Relaxed crystal structures

BaB2O4 (P212121), relaxed in r2SCAN:
{"group": "P2_12_12_1", "cell": {"a": 9.713, "b": 7.948, "c": 4.408}, "sites": [["Ba", "4a", 0.3981, 0.6504, 0.6793], ["B", "4a", 0.3277, 0.0156, 0.2507], ["B", "4a", 0.4388, 0.3344, 0.2749], ["O", "4a", 0.2333, 0.0647, 0.0143], ["O", "4a", 0.4099, 0.1685, 0.3503], ["O", "4a", 0.4306, 0.8865, 0.1236], ["O", "4a", 0.3543, 0.4387, 0.1293]]}

BaB2O4 (P212121), relaxed in r2SCAN:
{"group": "P2_12_12_1", "cell": {"a": 6.801, "b": 12.209, "c": 4.333}, "sites": [["Ba", "4a", 0.9036, 0.1298, 0.9974], ["B", "4a", 0.31, 0.1599, 0.4377], ["B", "4a", 0.4276, 0.0695, 0.9284], ["O", "4a", 0.2228, 0.2503, 0.533], ["O", "4a", 0.3787, 0.0725, 0.6139], ["O", "4a", 0.3266, 0.1444, 0.1135], ["O", "4a", 0.5698, 0.0024, 1.0163]]}

BaB2O4 (P212121), relaxed in r2SCAN:
{"group": "P2_12_12_1", "cell": {"a": 7.092, "b": 12.37, "c": 4.381}, "sites": [["Ba", "4a", 0.9395, 0.1041, 0.9806], ["B", "4a", 0.3706, 0.1798, 0.4368], ["B", "4a", 0.424, 0.0959, 0.928], ["O", "4a", 0.4358, 0.2742, 0.5249], ["O", "4a", 0.3469, 0.09, 0.6287], ["O", "4a", 0.3201, 0.161, 0.1266], ["O", "4a", 0.5778, 0.0413, 1.001]]}

BaBeSiO4 (P213), relaxed in r2SCAN:
{"group": "P2_13", "cell": {"a": 7.256}, "sites": [["Ba", "4a", 0.0076, 0.0076, 0.0076], ["Be", "4a", 0.7708, 0.7708, 0.7708], ["Si", "4a", 0.5138, 0.5138, 0.5138], ["O", "4a", 0.6436, 0.6436, 0.6436], ["O", "12b", 0.0592, 0.3586, 0.8454]]}

BaB2O4 (Pbca), relaxed in r2SCAN:
{"group": "Pbca", "cell": {"a": 4.416, "b": 7.148, "c": 12.505}, "sites": [["Ba", "4a", 0, 0, 0], ["B", "8c", 0.0732, 0.1311, 0.3036], ["O", "8c", 0.0153, 0.6598, 0.0963], ["O", "8c", 0.1124, 0.612, 0.2856]]}

BaAlO(BO3) (P212121), relaxed in r2SCAN:
{"group": "P2_12_12_1", "cell": {"a": 10.736, "b": 8.487, "c": 4.516}, "sites": [["Ba", "4a", 0.3814, 0.6445, 0.7238], ["Al", "4a", 0.3416, 0.0268, 0.2015], ["B", "4a", 0.4363, 0.3519, 0.3316], ["O", "4a", 0.222, 0.0931, -0.0258], ["O", "4a", 0.4276, 0.1899, 0.3339], ["O", "4a", 0.4583, 0.9126, 0.0209], ["O", "4a", 0.351, 0.4506, 0.2165]]}
